Relaxed structures from a DFT study of interstitial O near the interface of SiO2 on Si3N4

They can include metastable forms and reference structures, such as a clean host or a free molecule. Learned potentials proposed many of the starting structures, and made any amorphous part.

A periodic cell (H22N162O151Si194), relaxed in HSE06:
529
Lattice="11.3 11.3 0 -11.3 11.3 0 0.0291 0.0511 25.4063" pbc="T T T"
O 6.299 10.143 0.135
Si 6.87 8.626 0.243
O -4.992 10.144 0.152
N 1.794 6.471 0.323
Si -4.43 8.625 0.261
Si -8.082 9.724 0.313
Si 3.214 9.734 0.312
O -0.805 10.593 0.343
O 10.506 10.586 0.32
O -2.297 5.909 0.363
N -0.58 7.872 0.448
O -2.294 17.205 0.368
N 1.789 17.772 0.356
N -0.582 19.169 0.441
Si -1.661 2.245 0.67
Si -1.672 13.554 0.707
O 5.001 5.921 0.789
N -7.107 8.367 0.826
N 4.193 8.37 0.81
O 4.989 17.225 0.799
O -0.215 2.944 0.931
N 1.675 9.273 0.872
N 1.677 20.565 0.88
O -0.222 14.25 0.957
Si 1.156 2.022 1.05
N -7.519 11.14 1.093
N 3.777 11.147 1.094
Si 1.15 13.329 1.069
Si -5.166 16.097 1.082
Si 6.122 16.103 1.076
N -3.003 3.088 1.251
Si 3.489 3.823 1.301
Si -5.789 10.908 1.295
Si 5.506 10.907 1.279
N -3.004 14.398 1.308
Si 3.477 15.138 1.331
Si -1.291 6.616 1.414
Si -1.29 17.917 1.416
N -5.03 12.335 1.634
N 6.262 12.337 1.602
O -8.734 13.835 1.66
O 2.553 13.851 1.685
N -6.205 14.809 1.718
N 5.088 14.817 1.719
N -4.67 7.962 1.845
N 6.63 7.965 1.826
N -2.037 12.176 1.842
N 9.266 12.173 1.813
Si 1.529 6.126 1.939
Si -0.679 11.134 1.899
Si 10.624 11.128 1.876
N -0.091 5.507 1.987
Si 7.773 12.894 2.046
N -0.098 16.81 2.013
Si 1.522 17.436 1.977
Si -3.526 12.899 2.093
N 0.679 0.882 2.206
N 0.68 12.186 2.222
N 2.714 4.952 2.301
N 2.716 16.27 2.344
N -4.185 5.28 2.418
Si -6.266 8.414 2.386
Si 5.036 8.417 2.37
N -4.19 16.585 2.433
Si 1.309 9.195 2.565
Si 1.302 20.492 2.575
Si -5.784 13.456 2.729
Si 5.521 13.457 2.709
Si -3.26 3.888 2.757
N -6.095 10.053 2.809
N 5.209 10.055 2.798
Si -3.27 15.197 2.817
N -0.319 21.074 2.849
N -2.145 7.091 2.912
N -0.31 9.771 2.86
Si -7.544 11.014 2.886
Si 3.762 11.021 2.886
N -2.149 18.407 2.903
H -1.031 20.359 2.946
Si -3.899 6.915 2.959
N 1.491 7.539 3.036
H -1.021 9.055 2.951
Si -3.903 18.225 2.952
N 1.471 18.844 3.085
Si -0.315 4.617 3.437
N 7.083 13.848 3.378
N -4.231 13.85 3.425
H 3.649 6.863 3.455
N -8.918 10.179 3.51
N 2.388 10.181 3.507
Si -0.324 15.92 3.466
H 3.626 18.185 3.479
N -6.994 12.554 3.634
N 4.317 12.568 3.632
N 0.875 3.414 3.717
N -1.815 3.853 3.69
N -6.891 7.481 3.698
N 4.413 7.481 3.679
N 0.874 14.728 3.745
Si 0.703 1.686 3.819
Si 2.386 4.216 3.808
Si 0.71 12.999 3.829
N -1.813 15.148 3.751
Si 2.379 15.541 3.851
H -1.593 1.811 4.056
H -1.561 13.208 4.096
N -0.839 1.264 4.437
N -0.84 12.593 4.438
Si -1.65 18.013 4.539
N -0.113 5.996 4.627
Si -1.625 6.706 4.552
N -4.469 7.34 4.59
N 6.833 7.379 4.575
N 2.434 5.643 4.685
Si 1.379 6.908 4.665
N 2.412 16.964 4.738
N -0.143 17.294 4.652
Si 1.339 18.215 4.73
N 3.449 3.506 4.947
N -9.349 12.433 4.898
N 1.966 12.445 4.893
N 3.432 14.825 4.991
Si 5.252 7.201 5.148
Si -9.41 10.707 5.095
Si 1.893 10.723 5.085
Si -7.782 13.147 5.099
Si 3.529 13.163 5.101
N -2.867 16.851 5.121
N -2.815 5.539 5.164
Si -6.054 7.19 5.166
H -3.891 13.762 5.219
H 7.35 13.771 5.169
Si -2.275 3.967 5.399
Si -2.275 15.319 5.471
N 0.322 10.435 5.655
N 0.323 21.692 5.665
N -2.033 7.783 5.847
Si -1.029 11.629 5.773
Si 10.285 11.594 5.774
N -2.038 19.072 5.85
Si 3.331 4.962 5.91
Si -3.502 6.832 5.936
N 8.009 14.001 5.919
Si -3.519 18.146 5.926
N 4.878 5.659 6.005
N -3.245 14.011 5.976
Si 3.304 16.281 5.966
N 4.863 16.956 6.031
N 1.939 7.706 6.109
H -0.334 4.781 6.232
N -8.232 10.132 6.234
N 3.071 10.16 6.23
N 1.854 18.988 6.218
N -2.39 10.698 6.264
N 8.917 10.674 6.268
H -5.761 10.677 6.425
H 5.541 10.671 6.418
H -0.462 16.299 6.389
N -1.024 4.09 6.5
N 5.086 8.283 6.531
N -6.238 8.265 6.553
N -7.148 12.835 6.692
N 4.171 12.84 6.686
N -1.135 15.596 6.672
Si -7.947 8.513 6.798
Si 3.387 8.541 6.755
Si -2.008 9.1 6.878
Si -2.01 20.378 6.894
Si -7.036 11.129 6.976
Si 4.275 11.142 6.97
N -0.553 0.835 7.306
N 2.298 5.139 7.311
N -0.563 12.177 7.304
N -4.298 6.544 7.407
Si 0.356 10.673 7.354
N 2.277 16.455 7.378
Si -5.519 16.572 7.436
Si 5.787 16.561 7.442
N -4.307 17.85 7.399
Si 0.357 21.917 7.37
Si 7.447 13.764 7.519
Si 1.891 6.783 7.598
Si -3.843 13.787 7.566
N -3.615 9.16 7.717
N 7.688 9.152 7.73
Si -3.337 10.894 7.736
Si 7.965 10.884 7.734
N -5.251 14.843 7.661
N 6.054 14.832 7.659
Si 1.828 18.081 7.745
Si -4.978 8.13 7.848
Si 6.323 8.131 7.849
N -0.549 9.344 7.932
N -4.518 12.168 7.921
N 6.774 12.152 7.908
N -0.546 20.572 7.945
Si -1.028 3.701 8.124
N -9.662 11.477 8.133
Si 4.664 13.842 8.098
Si -6.646 13.856 8.094
N 1.628 11.506 8.152
N 0.609 3.126 8.282
N 3.181 7.684 8.274
N 0.571 14.454 8.308
Si -1.061 15.089 8.264
N 3.165 18.978 8.326
Si 0.55 1.463 8.411
N -2.374 2.661 8.431
Si 0.527 12.791 8.428
N -2.381 14.001 8.525
Si 1.942 4.094 8.62
N 0.566 6.992 8.623
Si 1.949 15.359 8.643
N -7.093 10.829 8.7
N 4.205 10.835 8.694
N 4.887 5.551 8.85
N -8.045 14.428 8.897
N 3.246 14.367 8.892
N 4.9 16.829 8.861
N 0.578 18.24 8.939
Si 0.325 8.602 9.176
N -2.433 11.143 9.173
N 8.867 11.141 9.166
Si -5.65 11.664 9.235
Si 5.652 11.659 9.234
Si 0.231 19.893 9.297
N -1.12 4.856 9.369
Si 4.28 7.025 9.437
Si -8.712 10.95 9.435
Si 2.594 10.961 9.438
Si 4.294 18.306 9.445
H -2.038 5.249 9.528
N -5.689 8.137 9.459
N 5.606 8.147 9.463
Si 9.404 12.738 9.542
Si -1.893 12.73 9.585
N -1.095 16.163 9.6
H -6.061 16.28 9.609
H 5.274 16.274 9.62
N -6.236 13.149 9.7
N 5.078 13.143 9.713
Si 0.128 5.89 9.863
N 1.701 9.528 9.88
N 1.681 20.834 9.865
N -0.221 1.237 9.952
N -0.213 12.515 9.979
N 1.606 4.959 10.11
H -1.931 16.12 10.162
N 1.702 16.135 10.168
Si 0.237 17.038 10.207
N -4.843 10.633 10.288
N 6.457 10.635 10.292
Si -7.76 13.602 10.408
Si 3.548 13.579 10.425
Si -3.252 11.142 10.664
Si 8.045 11.177 10.655
N -8.908 12.29 10.652
N 2.403 12.257 10.689
N -0.228 8.336 10.786
Si -5.457 9.129 10.84
Si 5.861 9.126 10.852
N 8.435 12.878 10.933
N -0.411 19.971 10.884
N 3.826 6.512 11.035
N -0.616 6.974 10.977
N -2.855 12.833 10.983
N 3.856 17.793 11.042
H -2.516 18.329 11.044
Si 2.844 5.058 11.314
Si 0.641 0.854 11.358
Si 0.648 12.057 11.376
Si 2.917 16.323 11.354
Si 1.202 9.049 11.478
Si 1.154 20.505 11.461
N -7.686 14.805 11.67
N 3.659 14.774 11.705
N -0.143 17.546 11.845
Si -1.34 18.829 11.767
O -4.299 8.715 11.931
O 7.053 8.755 11.928
N 4.467 9.133 11.944
N -6.86 9.174 11.904
N -2.601 10.7 12.22
N 8.725 10.773 12.202
H -2.473 5.596 12.27
Si -7.56 7.641 12.323
N 0.949 10.536 12.274
N -10.367 10.674 12.263
Si -1.412 6.591 12.45
Si 3.746 7.604 12.375
Si 9.09 12.492 12.444
N 2.016 19.311 12.394
N 1.985 7.883 12.501
Si -2.218 12.412 12.49
N -0.509 1.61 12.57
N -0.503 12.787 12.596
O 2.283 5.354 12.812
O 2.218 16.712 12.781
O -5.761 16.091 12.941
Si 1.141 17.914 12.938
H -1.395 8.867 13.016
Si -3.9 9.924 12.986
Si 7.468 9.96 12.987
N -5.236 11.063 13.003
N 6.116 11.083 13.002
O 5.569 16.063 12.972
Si 4.51 14.835 13.247
Si -6.821 14.861 13.218
O -0.189 5.891 13.269
N -1.862 8.009 13.282
Si 4.653 10.248 13.308
Si -6.712 10.25 13.298
N -1.698 19.456 13.318
Si 1.298 6.507 13.362
O -8.054 11.139 13.5
O 3.293 11.116 13.471
O -5.9 13.571 13.487
H -1.124 20.267 13.521
O -3.274 12.912 13.643
O 8.052 12.984 13.612
O 5.41 13.551 13.559
N -6.701 7.073 13.78
Si 1.755 10.67 13.786
Si -9.612 10.754 13.784
N 4.604 7.066 13.865
Si -4.824 12.465 13.902
Si 6.532 12.477 13.91
O -3.885 18.088 13.897
Si -5.374 5.967 13.994
Si -5.321 17.273 13.957
Si 0.1 1.888 14.123
O -3.949 6.776 14.105
Si 0.119 13.08 14.137
O 1.178 3.075 14.211
O 1.13 14.328 14.23
O 0.842 18.192 14.519
Si -2.899 19.26 14.522
O 3.593 3.708 14.613
Si -2.947 7.996 14.595
N 7.63 9.497 14.642
O 0.97 11.79 14.609
O -10.4 11.866 14.611
O 3.563 15.004 14.59
O 1.741 9.392 14.749
N -3.754 9.502 14.653
O 1.517 20.732 14.661
O 1.458 6.795 14.93
N -6.471 9.574 14.89
N 4.948 9.598 14.886
O -1.071 2.153 15.182
O -1.082 13.284 15.173
Si -6.808 7.955 15.266
Si 4.661 7.996 15.337
O -5.069 16.434 15.332
Si 2.243 3.269 15.427
O -4.97 11.887 15.428
O 6.455 11.897 15.436
Si 2.226 14.565 15.413
O 6.045 16.443 15.398
Si 1.518 19.342 15.463
Si -5.047 10.252 15.617
Si 6.363 10.267 15.621
Si 1.839 8.125 15.731
O 3.032 18.968 15.874
O -2.181 7.864 16.01
O -2.202 19.072 15.964
O -8.858 13.151 16.236
O 5.876 7.434 16.288
O 3.345 7.907 16.255
O 2.429 13.167 16.255
O -5.691 7.437 16.353
O 1.546 15.655 16.449
O 1.529 4.325 16.482
Si -4.988 6.008 16.739
Si -4.857 17.257 16.707
Si -1.071 2.02 16.784
O -0.766 5.863 16.826
Si -1.083 13.278 16.777
O -0.689 17.187 16.822
O 0.794 19.591 16.876
O 0.911 8.334 17.01
Si -1.989 6.835 17.237
O -5.156 10.027 17.229
O 6.207 10.048 17.233
O -2.555 12.826 17.192
O 8.751 12.865 17.18
Si -1.944 18.109 17.231
O 0.091 1.024 17.276
O -3.459 6.123 17.273
O 0.104 12.352 17.341
O -3.363 17.314 17.326
Si 0.203 4.692 17.387
Si -9.607 12.221 17.382
Si 1.707 12.265 17.435
O -0.811 14.737 17.356
Si 0.215 15.968 17.36
O -0.776 3.425 17.484
O -9.34 10.602 17.506
O 1.973 10.657 17.613
O -5.762 16.488 17.761
O 5.519 16.523 17.866
Si 1.213 20.575 18.106
Si 1.23 9.345 18.237
O -6.612 14.143 18.361
O 4.739 14.15 18.404
Si -5.473 10.804 18.621
Si 5.858 10.825 18.62
Si -3.323 13.101 18.574
Si 8.001 13.128 18.575
O -4.013 14.565 18.602
O 7.327 14.601 18.634
O -1.644 7.531 18.674
O -6.922 11.506 18.746
O -9.031 12.916 18.729
Si -5.48 15.243 18.737
O -1.625 18.833 18.658
O -0.226 9.75 18.815
O 4.403 11.521 18.756
O -4.466 12.025 18.75
O 6.848 12.061 18.753
O 2.307 12.978 18.759
Si 5.853 15.26 18.796
O -0.203 21.025 18.755
O 0.576 5.092 18.894
O 0.566 16.279 18.89
Si -7.464 12.989 19.117
Si 3.874 13.004 19.15
O 2.095 19.704 19.181
O 2.104 8.493 19.317
Si -1.347 8.857 19.576
Si -1.317 20.161 19.553
O -2.247 12.818 19.735
O 9.083 12.809 19.723
O -2.767 9.583 19.788
O 8.563 9.585 19.782
O -5.287 9.859 19.931
O 6.043 9.872 19.923
O 3.838 6.576 20.228
O -5.561 15.933 20.186
O 3.83 17.855 20.22
O 5.766 15.921 20.259
Si 0.737 4.981 20.494
Si 2.517 7.484 20.529
Si 0.73 16.24 20.489
Si 2.493 18.762 20.462
O 1.845 3.828 20.721
O -7.36 13.443 20.661
O 3.966 13.444 20.7
O 1.849 15.108 20.755
O 1.314 6.448 20.924
Si -3.956 9.859 20.865
Si 7.371 9.856 20.858
O 1.29 17.729 20.864
Si 4.841 5.621 21.092
O -0.74 8.73 21.086
Si 4.833 16.925 21.114
O -0.694 20.053 21.059
O -0.645 4.553 21.286
Si -2.34 12.292 21.262
Si 8.979 12.297 21.254
O -0.65 15.83 21.289
Si 3.136 3.257 21.506
O -3.651 11.338 21.505
O 7.676 11.334 21.501
Si 3.146 14.553 21.538
O -1.077 11.355 21.625
O 10.244 11.368 21.629
O 2.849 19.737 21.717
O 2.911 8.433 21.787
O -2.339 2.415 22.041
O 3.992 4.553 21.973
O 5.802 6.535 21.984
O -5.531 6.567 22.002
O -4.057 8.732 22.023
O 7.259 8.719 22.007
O 3.981 15.864 22.001
O -2.343 13.702 22.062
Si -0.461 21.259 22.147
Si -0.477 9.951 22.151
O 1.109 10.249 22.348
O -10.184 10.26 22.383
Si -1.26 3.562 22.456
Si -1.259 14.847 22.467
O -8.644 13.756 22.798
O 2.666 13.758 22.833
Si -4.498 7.421 22.889
Si 6.815 7.41 22.876
O -0.02 2.692 22.994
Si -9.121 9.193 22.969
Si 2.18 9.216 22.981
O -0.014 13.982 23.004
O -3.218 6.5 23.278
O -3.205 17.795 23.282
O -1.172 9.471 23.522
O -1.174 20.754 23.501
Si 1.407 2.939 23.669
O -1.976 4.343 23.685
O 1.458 4.616 23.737
Si 1.405 14.241 23.688
O -1.967 15.637 23.694
O 1.257 8.163 23.799
O 1.448 15.92 23.756
O 1.265 19.438 23.799
O 3.683 6.547 24.006
O 3.668 17.853 24.022
O -8.083 9.807 24.066
O 3.206 9.852 24.072
Si -2.974 5.374 24.433
N -5.189 7.789 24.412
N 6.115 7.787 24.394
Si -2.965 16.669 24.438
Si 2.548 5.501 24.566
Si 2.534 16.807 24.589
H -1.766 13.127 24.74
H 9.558 13.107 24.706
O 1.502 1.885 24.897
O 1.494 13.19 24.918
O -4.385 4.778 25.014
O -4.372 16.066 25.021
Si -6.599 7.17 25.146
Si 4.709 7.165 25.135
Si -1.342 9.273 25.109
Si -1.34 20.566 25.091
O 3.365 4.232 25.162
O 3.347 15.54 25.191
Si 1.071 7.993 25.386
O -2.858 8.883 25.376
O 8.442 8.892 25.362
Si 1.071 19.289 25.391
